Relaxed structures from a DFT study of Sn at the coincidence interface of Cu(111) with N-terminated wurtzite AlN(000-1)

They can include metastable forms and reference structures, such as a clean host or a free molecule. Learned potentials proposed many of the starting structures, and made any amorphous part.

A periodic cell (Al36Cu88N36Sn), relaxed in r2SCAN with the first 31 atoms held:
161
Lattice="8.849 2.1896 0 -6.3207 6.5687 0 0 0 24.7168" pbc="T T T"
N 1.268 1.197 20.802
N 4.221 1.946 20.802
N 7.165 2.668 20.793
N -0.849 3.388 20.788
N 2.096 4.128 20.802
N 5.052 4.867 20.788
N -2.939 5.585 20.788
N -0.002 6.317 20.793
N 2.95 7.044 20.793
Al 0.83 2.898 21.421
Al 3.788 3.657 21.421
Al -4.21 4.382 21.43
Al 6.73 4.368 21.43
Al -1.256 5.09 21.43
Al 1.677 5.837 21.444
Al -3.354 7.285 21.421
Al -0.411 8.023 21.444
Al 2.526 8.738 21.444
Cu -1.247 3.169 23.728
Cu 5.062 5.321 23.728
Cu -2.551 5.35 23.728
Cu -0.003 0.985 23.821
Cu 6.315 3.136 23.768
Cu 0.018 5.347 23.768
Cu 2.548 5.335 23.821
Cu -5.069 5.356 23.768
Cu -1.281 7.52 23.821
Cu 1.264 7.533 23.75
Cu 2.514 0.971 23.884
Cu 3.793 3.137 23.884
Cu 1.278 3.162 23.884
Cu 7.62 2.389 1.149
Cu -3.762 4.584 1.108
Cu -1.227 4.594 1.11
Cu 6.366 4.585 1.106
Cu 0.044 6.778 1.148
Cu 0.03 2.402 1.163
Cu 2.565 2.398 1.205
Cu 5.107 2.388 1.169
Cu 1.304 4.605 1.176
Cu 3.838 4.594 1.16
Cu -5.035 6.77 1.176
Cu -2.493 6.766 1.161
Cu 2.56 6.783 1.153
Cu -1.202 1.644 3.19
Cu 1.329 1.642 3.22
Cu 3.869 1.641 3.216
Cu 6.392 1.639 3.203
Cu -2.458 3.835 3.166
Cu 0.066 3.835 3.196
Cu 2.601 3.842 3.214
Cu 5.13 3.841 3.19
Cu -3.721 6.017 3.199
Cu -1.19 6.016 3.191
Cu 1.335 6.028 3.211
Cu 3.864 6.034 3.192
Cu 2.593 8.214 3.211
Cu -1.164 3.084 5.24
Cu 6.421 3.079 5.242
Cu 5.16 5.274 5.239
Cu 0.097 0.897 5.257
Cu 2.63 0.889 5.265
Cu 1.374 3.086 5.258
Cu 3.901 3.079 5.255
Cu -4.96 5.276 5.259
Cu -2.428 5.265 5.251
Cu 0.102 5.264 5.254
Cu 2.635 5.274 5.254
Cu -1.162 7.447 5.257
Cu 1.362 7.458 5.255
Cu 2.674 2.329 7.319
Cu 5.202 2.306 7.292
Cu 7.73 2.314 7.287
Cu 0.155 2.352 7.289
Cu -3.681 4.519 7.298
Cu -1.131 4.531 7.305
Cu 1.397 4.523 7.314
Cu 3.919 4.51 7.295
Cu 6.464 4.514 7.288
Cu -4.925 6.714 7.32
Cu -2.401 6.706 7.319
Cu 0.136 6.703 7.311
Cu 2.654 6.7 7.305
Cu -0.968 1.519 9.274
Cu 5.168 3.725 9.286
Cu -2.393 3.82 9.294
Cu 1.469 1.553 9.402
Cu 3.97 1.593 9.406
Cu 0.118 3.785 9.386
Cu 2.624 3.751 9.4
Cu 3.936 5.892 9.364
Cu -3.605 5.95 9.401
Cu -1.083 6.029 9.397
Cu 1.414 5.955 9.386
Cu 2.764 8.067 9.389
Cu 0.227 8.17 9.371
Sn 6.585 4.413 11.279
Cu 0.175 0.684 11.386
Cu 2.806 0.797 11.426
Cu 1.242 2.951 11.411
Cu 3.976 3.215 11.39
Cu -4.604 4.945 11.421
Cu -2.141 5.092 11.383
Cu 2.625 5.217 11.436
Cu 0.204 5.256 11.438
Cu 1.525 7.372 11.447
Cu -0.939 7.656 11.422
N -1.309 5.117 13.242
N 1.637 5.856 13.245
N 5.839 1.464 13.308
N 8.774 2.219 13.267
N 0.802 2.936 13.322
N 3.751 3.675 13.299
N 6.677 4.405 13.344
N 4.576 6.612 13.305
N 2.897 0.752 13.365
Al 1.21 1.231 13.89
Al 4.161 1.968 13.893
Al 7.099 2.665 13.885
Al -0.865 3.439 13.877
Al 2.064 4.143 13.885
Al 4.965 4.915 13.892
Al -2.994 5.62 13.886
Al -0.059 6.34 13.879
Al 2.898 7.091 13.876
N 1.22 1.222 15.797
N 4.179 1.963 15.8
N 7.121 2.687 15.781
N -0.879 3.416 15.777
N 2.074 4.151 15.787
N 5.016 4.884 15.787
N -2.977 5.604 15.791
N -0.034 6.327 15.778
N 2.904 7.072 15.779
Al 2.915 0.74 16.384
Al 5.862 1.464 16.387
Al 8.807 2.202 16.394
Al 0.81 2.928 16.385
Al 3.759 3.662 16.395
Al 6.704 4.391 16.383
Al -1.296 5.114 16.392
Al 1.652 5.849 16.391
Al 4.597 6.588 16.384
N 2.932 0.732 18.29
N 5.881 1.458 18.287
N 8.826 2.192 18.291
N 0.824 2.92 18.289
N 3.772 3.654 18.295
N 6.719 4.38 18.282
N -1.279 5.107 18.287
N 1.667 5.841 18.288
N 4.614 6.576 18.283
Al 1.247 1.214 18.894
Al 4.199 1.948 18.894
Al 7.142 2.677 18.892
Al -0.863 3.402 18.887
Al 2.086 4.138 18.897
Al 5.037 4.873 18.886
Al -2.964 5.596 18.886
Al -0.017 6.325 18.894
Al 2.931 7.058 18.893

A periodic cell (Al36Cu88N36), relaxed in r2SCAN with the first 31 atoms held:
160
Lattice="8.849 2.1896 0 -6.3207 6.5687 0 0 0 24.7168" pbc="T T T"
N 1.268 1.197 20.802
N 4.221 1.946 20.802
N 7.165 2.668 20.793
N -0.849 3.388 20.788
N 2.096 4.128 20.802
N 5.052 4.867 20.788
N -2.939 5.585 20.788
N -0.002 6.317 20.793
N 2.95 7.044 20.793
Al 0.83 2.898 21.421
Al 3.788 3.657 21.421
Al -4.21 4.382 21.43
Al 6.73 4.368 21.43
Al -1.256 5.09 21.43
Al 1.677 5.837 21.444
Al -3.354 7.285 21.421
Al -0.411 8.023 21.444
Al 2.526 8.738 21.444
Cu -1.247 3.169 23.728
Cu 5.062 5.321 23.728
Cu -2.551 5.35 23.728
Cu -0.003 0.985 23.821
Cu 6.315 3.136 23.768
Cu 0.018 5.347 23.768
Cu 2.548 5.335 23.821
Cu -5.069 5.356 23.768
Cu -1.281 7.52 23.821
Cu 1.264 7.533 23.75
Cu 2.514 0.971 23.884
Cu 3.793 3.137 23.884
Cu 1.278 3.162 23.884
Cu -3.77 4.583 1.121
Cu -1.236 4.598 1.124
Cu 6.359 4.586 1.125
Cu 0.022 2.406 1.18
Cu 2.557 2.4 1.218
Cu 5.101 2.391 1.186
Cu 7.615 2.393 1.167
Cu 1.295 4.606 1.194
Cu 3.831 4.593 1.176
Cu -5.043 6.771 1.19
Cu -2.5 6.769 1.172
Cu 0.037 6.782 1.166
Cu 2.553 6.784 1.17
Cu -1.216 1.649 3.226
Cu 1.311 1.647 3.243
Cu 3.854 1.644 3.236
Cu 6.38 1.649 3.238
Cu -2.473 3.837 3.196
Cu 0.045 3.84 3.229
Cu 2.583 3.843 3.244
Cu 5.116 3.841 3.223
Cu -3.735 6.019 3.218
Cu -1.205 6.023 3.218
Cu 1.32 6.034 3.241
Cu 3.852 6.031 3.22
Cu 2.579 8.218 3.241
Cu 0.078 0.905 5.307
Cu 2.609 0.896 5.284
Cu -1.189 3.092 5.3
Cu 1.341 3.093 5.299
Cu 3.878 3.086 5.293
Cu 6.405 3.092 5.302
Cu -4.977 5.278 5.288
Cu -2.448 5.274 5.285
Cu 0.08 5.28 5.297
Cu 2.612 5.283 5.297
Cu 5.141 5.276 5.288
Cu -1.179 7.465 5.291
Cu 1.345 7.473 5.309
Cu 2.63 2.331 7.346
Cu 5.176 2.328 7.349
Cu -3.698 4.518 7.34
Cu 3.892 4.51 7.348
Cu -4.942 6.708 7.349
Cu -2.422 6.722 7.346
Cu 0.107 2.349 7.365
Cu 7.711 2.341 7.374
Cu -1.165 4.541 7.362
Cu 1.364 4.533 7.364
Cu 6.433 4.521 7.377
Cu 0.108 6.719 7.367
Cu 2.632 6.711 7.364
Cu 1.394 1.565 9.419
Cu 3.943 1.617 9.419
Cu 6.51 1.626 9.425
Cu -2.423 3.761 9.399
Cu 0.079 3.794 9.433
Cu 2.617 3.765 9.428
Cu 5.204 3.763 9.406
Cu -3.628 5.941 9.412
Cu 3.925 5.901 9.407
Cu -1.126 6.014 9.442
Cu 2.709 8.113 9.447
Cu -1.113 1.601 9.455
Cu 1.384 5.974 9.451
Cu 0.152 0.739 11.436
Cu 2.771 0.803 11.428
Cu 1.251 2.967 11.42
Cu 3.926 3.179 11.409
Cu -4.659 4.998 11.437
Cu -2.207 5.093 11.42
Cu -0.995 7.629 11.44
Cu 0.157 5.238 11.497
Cu 2.619 5.233 11.478
Cu 1.478 7.414 11.531
N 8.78 2.197 13.249
N -1.288 5.125 13.21
N 1.642 5.855 13.245
N 5.848 1.449 13.284
N 0.819 2.934 13.307
N 3.745 3.679 13.271
N 6.7 4.399 13.29
N 4.582 6.622 13.273
N 2.904 0.751 13.361
Al 7.082 2.729 13.805
Al -0.902 3.388 13.792
Al 5.049 4.897 13.773
Al 1.211 1.227 13.887
Al 4.173 1.974 13.882
Al 2.071 4.14 13.894
Al -2.981 5.615 13.881
Al -0.052 6.34 13.894
Al 2.911 7.082 13.888
N 5.011 4.887 15.745
N 1.225 1.219 15.789
N 4.185 1.963 15.787
N 7.13 2.671 15.755
N -0.862 3.425 15.751
N 2.079 4.15 15.786
N -2.968 5.602 15.781
N -0.028 6.327 15.78
N 2.911 7.068 15.778
Al 6.708 4.391 16.306
Al 2.921 0.74 16.374
Al 5.873 1.471 16.373
Al 8.803 2.201 16.38
Al 0.807 2.929 16.37
Al 3.774 3.67 16.374
Al -1.287 5.103 16.379
Al 1.658 5.847 16.39
Al 4.608 6.574 16.364
N 2.936 0.732 18.286
N 5.883 1.457 18.283
N 8.829 2.19 18.287
N 0.827 2.918 18.285
N 3.776 3.653 18.287
N 6.722 4.379 18.253
N -1.276 5.107 18.284
N 1.671 5.84 18.29
N 4.618 6.575 18.276
Al 1.249 1.213 18.884
Al 4.202 1.949 18.884
Al 7.144 2.682 18.874
Al -0.864 3.397 18.87
Al 2.09 4.135 18.887
Al 5.046 4.871 18.868
Al -2.961 5.595 18.875
Al -0.015 6.325 18.885
Al 2.936 7.058 18.884

A periodic cell (Al36Cu87N36Sn), relaxed in r2SCAN with the first 31 atoms held:
160
Lattice="8.849 2.1896 0 -6.3207 6.5687 0 0 0 24.7168" pbc="T T T"
N 1.268 1.197 20.802
N 4.221 1.946 20.802
N 7.165 2.668 20.793
N -0.849 3.388 20.788
N 2.096 4.128 20.802
N 5.052 4.867 20.788
N -2.939 5.585 20.788
N -0.002 6.317 20.793
N 2.95 7.044 20.793
Al 0.83 2.898 21.421
Al 3.788 3.657 21.421
Al -4.21 4.382 21.43
Al 6.73 4.368 21.43
Al -1.256 5.09 21.43
Al 1.677 5.837 21.444
Al -3.354 7.285 21.421
Al -0.411 8.023 21.444
Al 2.526 8.738 21.444
Cu -1.247 3.169 23.728
Cu 5.062 5.321 23.728
Cu -2.551 5.35 23.728
Cu -0.003 0.985 23.821
Cu 6.315 3.136 23.768
Cu 0.018 5.347 23.768
Cu 2.548 5.335 23.821
Cu -5.069 5.356 23.768
Cu -1.281 7.52 23.821
Cu 1.264 7.533 23.75
Cu 2.514 0.971 23.884
Cu 3.793 3.137 23.884
Cu 1.278 3.162 23.884
Cu -3.799 4.607 1.112
Cu -1.265 4.619 1.11
Cu 6.329 4.608 1.112
Cu -0.009 2.426 1.163
Cu 2.529 2.422 1.207
Cu 5.071 2.414 1.179
Cu 7.584 2.414 1.154
Cu 1.266 4.628 1.176
Cu 3.802 4.616 1.166
Cu -5.071 6.794 1.175
Cu -2.528 6.792 1.163
Cu 0.008 6.804 1.153
Cu 2.524 6.807 1.155
Cu -1.273 1.687 3.199
Cu 1.256 1.69 3.219
Cu 3.797 1.685 3.22
Cu 6.323 1.687 3.215
Cu -2.529 3.881 3.173
Cu -0.009 3.88 3.198
Cu 2.529 3.887 3.222
Cu 5.061 3.887 3.206
Cu -3.791 6.065 3.199
Cu -1.261 6.063 3.197
Cu 1.266 6.072 3.211
Cu 3.798 6.077 3.202
Cu 2.526 8.258 3.216
Cu -0.005 0.963 5.264
Cu 2.518 0.962 5.264
Cu 3.796 3.145 5.266
Cu 6.318 3.147 5.269
Cu -1.27 3.151 5.254
Cu 1.263 3.158 5.261
Cu -5.053 5.342 5.267
Cu -2.532 5.336 5.253
Cu 0 5.336 5.254
Cu 2.535 5.343 5.265
Cu 5.062 5.341 5.264
Cu -1.267 7.522 5.262
Cu 1.267 7.527 5.26
Cu 0.012 2.423 7.299
Cu 2.52 2.424 7.323
Cu 5.061 2.407 7.329
Cu 7.602 2.413 7.31
Cu -3.802 4.598 7.326
Cu -1.278 4.624 7.315
Cu 1.266 4.622 7.314
Cu 3.798 4.583 7.311
Cu 6.339 4.595 7.324
Cu -5.063 6.79 7.329
Cu -2.563 6.81 7.299
Cu 0.006 6.809 7.295
Cu 2.527 6.79 7.313
Cu 0.02 3.859 9.316
Cu -1.281 6.24 9.288
Cu 1.3 1.632 9.408
Cu -1.183 1.669 9.373
Cu 3.789 1.754 9.411
Cu 6.39 1.758 9.39
Cu -2.598 3.813 9.37
Cu 2.493 3.872 9.412
Cu 5.08 3.867 9.399
Cu -3.797 6.01 9.413
Cu 3.724 5.999 9.362
Cu 1.212 6.088 9.392
Cu 2.558 8.193 9.402
Sn -1.264 4.838 11.325
Cu 0.089 0.771 11.411
Cu 2.695 0.853 11.413
Cu 1.069 3.074 11.403
Cu 3.82 3.371 11.419
Cu -4.025 4.394 11.392
Cu 6.497 4.437 11.395
Cu 2.331 5.372 11.414
Cu -1.126 7.761 11.396
Cu 1.278 7.537 11.49
N 8.813 2.195 13.237
N 1.706 5.845 13.243
N -0.431 7.978 13.246
N 0.839 2.92 13.333
N 3.792 3.632 13.334
N -4.201 4.379 13.31
N 6.725 4.375 13.312
N -3.379 7.282 13.332
N -1.254 5.071 13.375
Al 7.127 2.666 13.834
Al 2.965 7.07 13.831
Al 1.254 1.207 13.871
Al 4.209 1.927 13.881
Al -0.84 3.337 13.933
Al 2.11 4.13 13.881
Al 5.043 4.862 13.873
Al -2.973 5.595 13.906
Al 0.035 6.313 13.881
N 1.256 1.203 15.784
N 4.215 1.931 15.79
N 7.15 2.658 15.759
N -0.847 3.385 15.815
N 2.103 4.131 15.79
N 5.049 4.859 15.79
N -2.943 5.585 15.8
N 0.006 6.308 15.776
N 2.947 7.055 15.756
Al 0.847 2.906 16.391
Al 3.791 3.638 16.38
Al 6.728 4.356 16.383
Al -1.26 5.095 16.392
Al 1.695 5.835 16.382
Al 4.628 6.561 16.376
Al -3.376 7.29 16.385
Al -0.423 8.013 16.382
Al 2.516 8.749 16.372
N 0.844 2.907 18.295
N 3.789 3.639 18.29
N 6.736 4.363 18.286
N -1.26 5.097 18.29
N 1.688 5.832 18.285
N 4.632 6.564 18.282
N -3.372 7.29 18.292
N -0.422 8.014 18.285
N 2.523 8.749 18.281
Al 1.262 1.201 18.891
Al 4.215 1.938 18.891
Al 7.16 2.664 18.889
Al -0.847 3.389 18.881
Al 2.105 4.128 18.891
Al 5.052 4.86 18.88
Al -2.947 5.585 18.881
Al 0.002 6.314 18.89
Al 2.949 7.049 18.888

A periodic cell (Al36Cu87N36Sn), relaxed in r2SCAN with the first 31 atoms held:
160
Lattice="8.849 2.1896 0 -6.3207 6.5687 0 0 0 24.7168" pbc="T T T"
N 1.268 1.197 20.802
N 4.221 1.946 20.802
N 7.165 2.668 20.793
N -0.849 3.388 20.788
N 2.096 4.128 20.802
N 5.052 4.867 20.788
N -2.939 5.585 20.788
N -0.002 6.317 20.793
N 2.95 7.044 20.793
Al 0.83 2.898 21.421
Al 3.788 3.657 21.421
Al -4.21 4.382 21.43
Al 6.73 4.368 21.43
Al -1.256 5.09 21.43
Al 1.677 5.837 21.444
Al -3.354 7.285 21.421
Al -0.411 8.023 21.444
Al 2.526 8.738 21.444
Cu -1.247 3.169 23.728
Cu 5.062 5.321 23.728
Cu -2.551 5.35 23.728
Cu -0.003 0.985 23.821
Cu 6.315 3.136 23.768
Cu 0.018 5.347 23.768
Cu 2.548 5.335 23.821
Cu -5.069 5.356 23.768
Cu -1.281 7.52 23.821
Cu 1.264 7.533 23.75
Cu 2.514 0.971 23.884
Cu 3.793 3.137 23.884
Cu 1.278 3.162 23.884
Cu -3.8 4.605 1.119
Cu -1.267 4.619 1.12
Cu 6.328 4.608 1.119
Cu -0.009 2.427 1.17
Cu 2.528 2.421 1.211
Cu 5.071 2.413 1.183
Cu 7.584 2.414 1.163
Cu 1.263 4.628 1.183
Cu 3.801 4.615 1.171
Cu -5.072 6.791 1.182
Cu -2.53 6.79 1.17
Cu 0.005 6.804 1.164
Cu 2.521 6.804 1.164
Cu -1.274 1.691 3.212
Cu 1.254 1.686 3.227
Cu 3.795 1.684 3.227
Cu 6.322 1.688 3.23
Cu -2.531 3.879 3.191
Cu -0.012 3.88 3.216
Cu 2.526 3.886 3.227
Cu 5.059 3.886 3.216
Cu -3.792 6.06 3.215
Cu -1.265 6.061 3.213
Cu 1.259 6.071 3.231
Cu 3.795 6.074 3.212
Cu 2.524 8.255 3.23
Cu -0.01 0.961 5.279
Cu 2.519 0.955 5.274
Cu 3.792 3.144 5.273
Cu -1.273 3.151 5.284
Cu 1.261 3.152 5.273
Cu 6.319 3.151 5.286
Cu -5.058 5.331 5.286
Cu -2.535 5.329 5.285
Cu -0.01 5.336 5.286
Cu 2.53 5.339 5.278
Cu 5.059 5.337 5.284
Cu -1.27 7.519 5.279
Cu 1.26 7.526 5.289
Cu 0.01 2.428 7.327
Cu 2.523 2.415 7.326
Cu 5.063 2.407 7.324
Cu 7.593 2.411 7.343
Cu 1.258 4.62 7.325
Cu 3.791 4.583 7.329
Cu -5.077 6.786 7.324
Cu -2.555 6.801 7.328
Cu -0.01 6.807 7.345
Cu 2.513 6.783 7.344
Cu -3.803 4.582 7.364
Cu -1.286 4.619 7.366
Cu 6.337 4.611 7.365
Cu -1.152 1.647 9.399
Cu 1.291 1.648 9.406
Cu 3.8 1.728 9.405
Cu 6.374 1.752 9.437
Cu 5.055 3.84 9.375
Cu 0.02 3.888 9.374
Cu 2.478 3.86 9.406
Cu 3.7 5.976 9.399
Cu -3.827 6.074 9.374
Cu 1.168 6.074 9.438
Cu -1.3 6.18 9.399
Cu 2.554 8.164 9.437
Sn -2.532 3.871 10.038
Cu 0.142 0.711 11.446
Cu 2.696 0.87 11.41
Cu 1.102 3.037 11.41
Cu 3.775 3.333 11.411
Cu 6.43 3.697 11.441
Cu -4.636 4.96 11.439
Cu -0.54 5.154 11.438
Cu 2.246 5.327 11.446
Cu -1.133 7.769 11.447
Cu 1.259 7.519 11.551
N 8.823 2.186 13.289
N 0.845 2.899 13.318
N 3.782 3.638 13.316
N 6.714 4.336 13.263
N -4.228 4.404 13.263
N -1.226 5.088 13.263
N 1.704 5.845 13.286
N -3.367 7.293 13.317
N -0.417 7.99 13.287
Al -0.864 3.368 13.807
Al 5.043 4.882 13.807
Al -2.92 5.578 13.807
Al 1.267 1.201 13.888
Al 4.213 1.939 13.888
Al 7.14 2.667 13.892
Al 2.1 4.122 13.888
Al 0.006 6.292 13.891
Al 2.963 7.06 13.892
N -0.85 3.383 15.749
N 5.048 4.865 15.749
N -2.938 5.584 15.749
N 1.262 1.2 15.79
N 4.218 1.937 15.79
N 7.156 2.658 15.789
N 2.102 4.128 15.79
N 0.007 6.312 15.789
N 2.946 7.052 15.789
Al 0.832 2.907 16.369
Al 3.795 3.647 16.369
Al -4.205 4.376 16.357
Al 6.729 4.372 16.357
Al -1.263 5.085 16.357
Al 1.69 5.829 16.39
Al -3.367 7.279 16.369
Al -0.424 8.011 16.39
Al 2.523 8.751 16.39
N 0.84 2.907 18.284
N 3.791 3.642 18.284
N 6.735 4.368 18.273
N -1.261 5.094 18.273
N 1.688 5.83 18.292
N 4.637 6.564 18.273
N -3.369 7.287 18.284
N -0.422 8.015 18.292
N 2.525 8.75 18.292
Al 1.265 1.204 18.885
Al 4.214 1.939 18.885
Al 7.159 2.668 18.883
Al -0.849 3.391 18.874
Al 2.103 4.125 18.885
Al 5.054 4.862 18.874
Al -2.943 5.583 18.874
Al -0.001 6.311 18.883
Al 2.953 7.047 18.883

A periodic cell (Al36Cu87N36Sn), relaxed in r2SCAN with the first 31 atoms held:
160
Lattice="8.849 2.1896 0 -6.3207 6.5687 0 0 0 24.7168" pbc="T T T"
N 1.268 1.197 20.802
N 4.221 1.946 20.802
N 7.165 2.668 20.793
N -0.849 3.388 20.788
N 2.096 4.128 20.802
N 5.052 4.867 20.788
N -2.939 5.585 20.788
N -0.002 6.317 20.793
N 2.95 7.044 20.793
Al 0.83 2.898 21.421
Al 3.788 3.657 21.421
Al -4.21 4.382 21.43
Al 6.73 4.368 21.43
Al -1.256 5.09 21.43
Al 1.677 5.837 21.444
Al -3.354 7.285 21.421
Al -0.411 8.023 21.444
Al 2.526 8.738 21.444
Cu -1.247 3.169 23.728
Cu 5.062 5.321 23.728
Cu -2.551 5.35 23.728
Cu -0.003 0.985 23.821
Cu 6.315 3.136 23.768
Cu 0.018 5.347 23.768
Cu 2.548 5.335 23.821
Cu -5.069 5.356 23.768
Cu -1.281 7.52 23.821
Cu 1.264 7.533 23.75
Cu 2.514 0.971 23.884
Cu 3.793 3.137 23.884
Cu 1.278 3.162 23.884
Cu -3.804 4.601 1.112
Cu -1.269 4.615 1.111
Cu 6.323 4.602 1.114
Cu -0.014 2.421 1.162
Cu 2.525 2.413 1.204
Cu 5.066 2.406 1.181
Cu 7.577 2.408 1.155
Cu 1.262 4.622 1.177
Cu 3.798 4.609 1.164
Cu -5.077 6.786 1.173
Cu -2.533 6.785 1.164
Cu 0.003 6.799 1.156
Cu 2.519 6.8 1.154
Cu -1.283 1.678 3.2
Cu 1.245 1.675 3.214
Cu 3.788 1.671 3.223
Cu 6.314 1.676 3.225
Cu -2.537 3.87 3.174
Cu -0.018 3.87 3.199
Cu 2.521 3.87 3.215
Cu 5.052 3.872 3.208
Cu -3.802 6.052 3.196
Cu -1.27 6.054 3.2
Cu 1.256 6.062 3.214
Cu 3.788 6.06 3.198
Cu 2.513 8.244 3.214
Cu -2.552 5.326 5.248
Cu -0.023 0.945 5.262
Cu 2.503 0.943 5.26
Cu -1.281 3.136 5.258
Cu 1.25 3.135 5.253
Cu 3.783 3.123 5.268
Cu 6.306 3.135 5.277
Cu -5.073 5.315 5.253
Cu -0.011 5.324 5.258
Cu 2.522 5.313 5.255
Cu 5.053 5.319 5.262
Cu -1.28 7.506 5.277
Cu 1.249 7.509 5.277
Cu 0.001 2.402 7.308
Cu 2.504 2.395 7.324
Cu 5.053 2.395 7.338
Cu 7.579 2.393 7.326
Cu -3.821 4.569 7.313
Cu -1.318 4.624 7.286
Cu 1.244 4.587 7.31
Cu 3.791 4.558 7.306
Cu 6.335 4.588 7.343
Cu -5.085 6.744 7.299
Cu 2.507 6.736 7.299
Cu -2.579 6.795 7.317
Cu -0.025 6.781 7.332
Cu 1.291 1.522 9.349
Cu -0.144 3.95 9.271
Cu -1.198 1.632 9.403
Cu 3.801 1.717 9.411
Cu 6.349 1.705 9.417
Cu -2.566 3.85 9.425
Cu 2.516 3.868 9.364
Cu 5.11 3.867 9.407
Cu -3.814 5.964 9.393
Cu 1.19 6.045 9.403
Cu 3.76 5.981 9.361
Cu -1.331 6.145 9.381
Cu 2.509 8.111 9.351
Sn 0.92 3.092 11.343
Cu 0.177 0.535 11.387
Cu 2.714 0.748 11.402
Cu 3.841 3.349 11.412
Cu -3.998 4.459 11.399
Cu 6.524 4.548 11.401
Cu -1.357 4.843 11.393
Cu 2.439 5.399 11.415
Cu -1.181 7.679 11.423
Cu 1.183 7.436 11.497
N 1.721 5.85 13.236
N -0.413 7.983 13.23
N -0.015 0.02 13.264
N 2.943 0.73 13.331
N 3.794 3.634 13.335
N -4.203 4.384 13.309
N 6.734 4.378 13.309
N -1.256 5.085 13.31
N 0.849 2.946 13.41
Al 7.138 2.672 13.828
Al 0.015 6.289 13.841
Al 2.971 7.079 13.843
Al 1.267 1.194 13.912
Al 4.225 1.931 13.879
Al -0.884 3.4 13.921
Al 2.147 4.172 13.934
Al 5.053 4.867 13.864
Al -2.937 5.594 13.863
N 1.262 1.214 15.802
N 4.223 1.936 15.787
N 7.156 2.664 15.756
N -0.844 3.393 15.81
N 2.112 4.14 15.814
N 5.053 4.863 15.785
N -2.942 5.593 15.784
N 0.014 6.312 15.761
N 2.951 7.061 15.763
Al 0.844 2.917 16.4
Al 3.804 3.641 16.389
Al -4.212 4.38 16.369
Al 6.733 4.362 16.377
Al -1.259 5.107 16.379
Al 1.694 5.849 16.389
Al -3.365 7.29 16.385
Al -0.414 8.012 16.374
Al 2.518 8.754 16.378
N 0.845 2.912 18.3
N 3.793 3.641 18.294
N 6.738 4.366 18.284
N -1.258 5.102 18.284
N 1.689 5.837 18.29
N 4.635 6.567 18.28
N -3.368 7.293 18.292
N -0.418 8.017 18.281
N 2.525 8.753 18.284
Al 1.265 1.205 18.891
Al 4.22 1.939 18.891
Al 7.162 2.667 18.888
Al -0.847 3.395 18.88
Al 2.107 4.132 18.892
Al 5.056 4.864 18.88
Al -2.944 5.587 18.88
Al 0.003 6.317 18.889
Al 2.953 7.052 18.888
